Relaxed structures: P4/mmm FePd(001) on Fm-3m TiN(100)

5 cells of FePd(001) on 4 of TiN(100), with [2-10] along [011]; the film is strained by −0.9% and −0.9% in the plane and +0.9% along its normal. The learned potential PET-MAD placed the film on the substrate, for up to three pairs of terminations. DFT then relaxed up to 6 Å on each side of the interface, with the rest of the substrate held and the rest of the film rigid, and the same atoms of each slab alone.

The interface (20 Fe, 24 N, 20 Pd and 24 Ti atoms), relaxed in r2SCAN+rVV10:
88
Lattice="5.9858 0 0 0 5.9858 0 0 0 40.32" pbc="T T F"
N 0.001 0 7.298
N 2.994 0 7.298
N 0.001 2.993 7.298
N 2.994 2.993 7.298
Ti 1.496 1.494 7.481
Ti 4.489 1.494 7.481
Ti 1.496 4.487 7.481
Ti 4.489 4.487 7.481
N 1.496 1.495 9.461
N 4.489 1.495 9.461
Ti 2.991 2.991 9.482
Ti 5.984 2.991 9.482
N 1.496 4.488 9.461
N 4.489 4.488 9.461
Ti 2.991 5.984 9.482
Ti 5.984 5.984 9.482
Ti 1.494 1.496 11.562
Ti 4.487 1.496 11.562
N -0.001 2.992 11.591
N 2.992 2.992 11.591
Ti 1.494 4.489 11.562
Ti 4.487 4.489 11.562
N -0.001 5.984 11.591
N 2.992 5.984 11.591
Ti 5.974 0.004 13.706
N 1.494 1.496 13.678
N 4.487 1.496 13.679
Ti 0.003 3.002 13.706
Ti 3.001 2.987 13.706
N 1.494 4.489 13.68
N 4.487 4.489 13.681
Ti 2.986 5.975 13.706
N 2.99 0.001 15.8
Ti 1.494 1.496 15.807
Ti 4.487 1.496 15.79
N 2.99 2.992 15.8
N 5.984 2.991 15.8
Ti 1.494 4.489 15.791
Ti 4.487 4.489 15.798
N 5.985 5.985 15.8
Ti 5.917 0.058 17.855
N 1.495 1.495 17.932
Ti 3.057 2.934 17.854
Ti 0.058 3.055 17.855
N 4.487 4.489 17.934
Ti 2.931 5.923 17.855
N 4.487 1.496 18.041
N 1.495 4.489 18.046
Fe 4.491 4.487 19.907
Fe 3.329 1.031 20.059
Fe 5.648 1.97 20.063
Fe 1.955 3.332 20.057
Fe 1.032 5.648 20.057
Pd 5.095 0.278 21.893
Pd 1.496 1.497 21.887
Pd 3.882 2.717 21.897
Pd 0.277 3.885 21.899
Pd 2.715 5.096 21.894
Fe 3.294 0.902 23.772
Fe 5.683 2.091 23.773
Fe 2.09 3.296 23.774
Fe 4.488 4.491 23.787
Fe 0.902 5.685 23.774
Pd 5.087 0.3 25.651
Pd 1.495 1.497 25.651
Pd 3.89 2.694 25.651
Pd 0.298 3.892 25.651
Pd 2.692 5.089 25.651
Fe 3.291 0.899 27.529
Fe 5.685 2.096 27.529
Fe 2.094 3.293 27.529
Fe 4.488 4.49 27.529
Fe 0.897 5.687 27.529
Pd 5.087 0.3 29.407
Pd 1.495 1.497 29.407
Pd 3.89 2.694 29.407
Pd 0.298 3.892 29.407
Pd 2.692 5.089 29.407
Fe 3.291 0.899 31.285
Fe 5.685 2.096 31.285
Fe 2.094 3.293 31.285
Fe 4.488 4.49 31.285
Fe 0.897 5.687 31.285
Pd 5.087 0.3 33.163
Pd 1.495 1.497 33.163
Pd 3.89 2.694 33.163
Pd 0.298 3.892 33.163
Pd 2.692 5.089 33.163

The strained slab of P4/mmm FePd(001) alone (20 Fe and 20 Pd atoms), relaxed in r2SCAN+rVV10:
40
Lattice="5.9858 0 0 0 5.9858 0 0 0 26.88" pbc="T T F"
Fe 3.297 0.898 6.873
Fe 5.692 2.096 6.873
Fe 2.1 3.293 6.873
Fe 4.495 4.49 6.873
Fe 0.903 5.687 6.873
Pd 5.093 0.3 8.728
Pd 1.502 1.497 8.728
Pd 3.896 2.694 8.728
Pd 0.304 3.892 8.728
Pd 2.699 5.089 8.729
Fe 3.297 0.899 10.625
Fe 5.692 2.096 10.625
Fe 2.1 3.293 10.625
Fe 4.495 4.49 10.625
Fe 0.903 5.687 10.625
Pd 5.093 0.3 12.501
Pd 1.502 1.497 12.501
Pd 3.896 2.694 12.501
Pd 0.304 3.892 12.501
Pd 2.699 5.089 12.501
Fe 3.297 0.899 14.379
Fe 5.692 2.096 14.379
Fe 2.1 3.293 14.379
Fe 4.495 4.49 14.379
Fe 0.903 5.687 14.379
Pd 5.093 0.3 16.257
Pd 1.502 1.497 16.257
Pd 3.896 2.694 16.257
Pd 0.304 3.892 16.257
Pd 2.699 5.089 16.257
Fe 3.297 0.899 18.135
Fe 5.692 2.096 18.135
Fe 2.1 3.293 18.135
Fe 4.495 4.49 18.135
Fe 0.903 5.687 18.135
Pd 5.093 0.3 20.013
Pd 1.502 1.497 20.013
Pd 3.896 2.694 20.013
Pd 0.304 3.892 20.013
Pd 2.699 5.089 20.013
